Relaxed structures: Ta4Au

Films of Ta4Au were cut with (001) or (010) faces. Each has the bulk's composition, and bare surfaces. Indices refer to the conventional cell of the ordered crystal (Fmmm). On the cubic axes of the simpler crystal in which Ta and Au aren't told apart, (001) is of the type {110} and (010) is of the type {110}. The in-plane lattice was held at the bulk's, and all atoms relaxed.

The (001) surface of Ta4Au (Fmmm), 11.3 Å film, relaxed in r2SCAN (VASP):
5
Lattice="2.8613 -0.0109 0 -0.7755 2.7543 0 0 0 22.0282" pbc="T T F"
Ta 1.043 1.372 6.577
Ta 0 0 8.747
Au 1.043 1.372 11.014
Ta 0 0 13.281
Ta 1.043 1.372 15.451

The (001) surface of Ta4Au (Fmmm), 11.3 Å film, relaxed in PBEsol (VASP):
5
Lattice="2.8261 -0.0007 0 -0.7562 2.723 0 0 0 22.0282" pbc="T T F"
Ta 1.035 1.361 6.585
Ta 0 0 8.756
Au 1.035 1.361 11.014
Ta 0 0 13.272
Ta 1.035 1.361 15.444

The (010) surface of Ta4Au (Fmmm), 9.0 Å film, relaxed in r2SCAN (VASP):
20
Lattice="11.4875 -0.0106 0 -0.5138 3.4078 0 0 0 19.7481" pbc="T T F"
Ta 2.325 0.351 6.542
Ta 6.751 1.018 6.507
Au -0.257 1.704 6.5
Ta 4.223 2.379 6.507
Ta 8.649 3.047 6.542
Ta 4.476 0.675 8.721
Ta 8.98 1.354 8.698
Ta 1.994 2.043 8.698
Ta 6.498 2.722 8.721
Au 0 0 8.782
Ta 2.251 0.339 11.05
Ta 6.755 1.018 11.027
Au -0.257 1.704 10.966
Ta 4.219 2.379 11.027
Ta 8.723 3.058 11.05
Au 0 0 13.248
Ta 4.48 0.675 13.241
Ta 8.905 1.343 13.206
Ta 2.068 2.054 13.206
Ta 6.494 2.722 13.241

The (010) surface of Ta4Au (Fmmm), 9.0 Å film, relaxed in PBEsol (VASP):
20
Lattice="11.47 0.0001 0 -0.5099 3.3816 0 0 0 19.7481" pbc="T T F"
Ta 6.744 1.017 6.543
Au -0.255 1.691 6.549
Ta 4.217 2.365 6.543
Ta 2.312 0.349 6.569
Ta 8.648 3.033 6.569
Ta 4.469 0.674 8.733
Ta 8.97 1.352 8.712
Ta 1.99 2.029 8.712
Ta 6.491 2.708 8.733
Au 0 0 8.796
Ta 2.245 0.339 11.037
Ta 6.746 1.017 11.016
Au -0.255 1.691 10.952
Ta 4.214 2.365 11.016
Ta 8.715 3.043 11.037
Au 0 0 13.2
Ta 4.471 0.674 13.206
Ta 8.903 1.342 13.179
Ta 2.057 2.039 13.179
Ta 6.489 2.708 13.206
